Relaxed structures from a DFT study of gaseous Ir(iPr-amd)(CO); name: carbonyl(N,N'-diisopropylacetamidinato)iridium

They can include metastable forms and fragments. An ion may have rearranged or come apart. Learned potentials proposed many of the starting structures.

The neutral form of Ir(iPr-amd)(CO) (9 C, 17 H, 1 Ir, 2 N and 1 O atoms, singlet), relaxed in ωB97X-D3(BJ):
30
pbc="F F F"
Ir 0.338 1.776 -0.533
C 1.789 -1.105 -2.172
C 2.033 -0.879 -0.678
C 3.416 -0.292 -0.401
N 1.001 -0.038 -0.1
C -0.079 -0.43 0.572
C -0.315 -1.834 1.05
N -0.883 0.608 0.724
C -2.228 0.575 1.267
C -2.584 1.975 1.76
C -3.229 0.076 0.221
H 2.552 -1.779 -2.593
H 0.795 -1.547 -2.344
H 1.832 -0.151 -2.717
H 1.97 -1.855 -0.166
H 3.532 0.685 -0.892
H 3.569 -0.151 0.679
H 4.203 -0.961 -0.785
H -0.523 -2.494 0.194
H -1.169 -1.877 1.737
H 0.574 -2.221 1.569
H -2.254 -0.108 2.136
H -2.575 2.686 0.917
H -3.588 1.994 2.212
H -1.853 2.322 2.506
H -2.986 -0.948 -0.104
H -3.197 0.726 -0.668
H -4.257 0.076 0.618
C 1.638 2.413 -1.646
O 2.479 2.759 -2.361

The cation of Ir(iPr-amd)(CO) (9 C, 17 H, 1 Ir, 2 N and 1 O atoms, charge +1, doublet), relaxed in ωB97X-D3(BJ):
30
pbc="F F F"
Ir 0.249 1.634 -0.65
C 2.046 -1.034 -2.312
C 2.014 -0.903 -0.792
C 3.285 -0.292 -0.208
N 0.84 -0.127 -0.373
C -0.196 -0.537 0.446
C -0.322 -1.898 1.037
N -0.981 0.495 0.557
C -2.248 0.589 1.287
C -2.441 2.038 1.718
C -3.386 0.082 0.399
H 2.876 -1.693 -2.608
H 1.109 -1.461 -2.697
H 2.209 -0.058 -2.794
H 1.87 -1.905 -0.356
H 3.472 0.71 -0.622
H 3.223 -0.209 0.887
H 4.149 -0.925 -0.459
H -0.398 -2.649 0.235
H -1.216 -1.967 1.668
H 0.564 -2.135 1.645
H -2.17 -0.046 2.185
H -2.528 2.695 0.835
H -3.367 2.145 2.301
H -1.601 2.385 2.339
H -3.233 -0.969 0.11
H -3.458 0.687 -0.518
H -4.343 0.155 0.936
C 1.589 2.376 -1.764
O 2.395 2.817 -2.431

The anion of Ir(iPr-amd)(CO) (9 C, 17 H, 1 Ir, 2 N and 1 O atoms, charge -1, doublet), relaxed in ωB97X-D3(BJ):
30
pbc="F F F"
Ir -1.169 1.432 -0.853
C 1.012 1.908 2.319
C -0.194 0.958 2.342
C -1.416 1.651 2.949
N -0.526 0.518 1.008
C -0.016 -0.565 0.426
C 0.878 -1.551 1.148
N -0.378 -0.656 -0.835
C 0.165 -1.563 -1.815
C -0.878 -1.76 -2.917
C 1.474 -1.009 -2.393
H 1.25 2.293 3.326
H 1.904 1.399 1.919
H 0.788 2.754 1.649
H 0.06 0.092 2.987
H -1.719 2.486 2.297
H -2.265 0.951 3.005
H -1.203 2.04 3.96
H 1.824 -1.067 1.439
H 1.114 -2.419 0.519
H 0.392 -1.91 2.069
H 0.373 -2.556 -1.364
H -1.126 -0.784 -3.363
H -0.506 -2.437 -3.706
H -1.806 -2.176 -2.495
H 2.243 -0.924 -1.607
H 1.288 0.003 -2.789
H 1.869 -1.649 -3.202
C -1.592 2.092 -2.461
O -1.838 2.449 -3.56
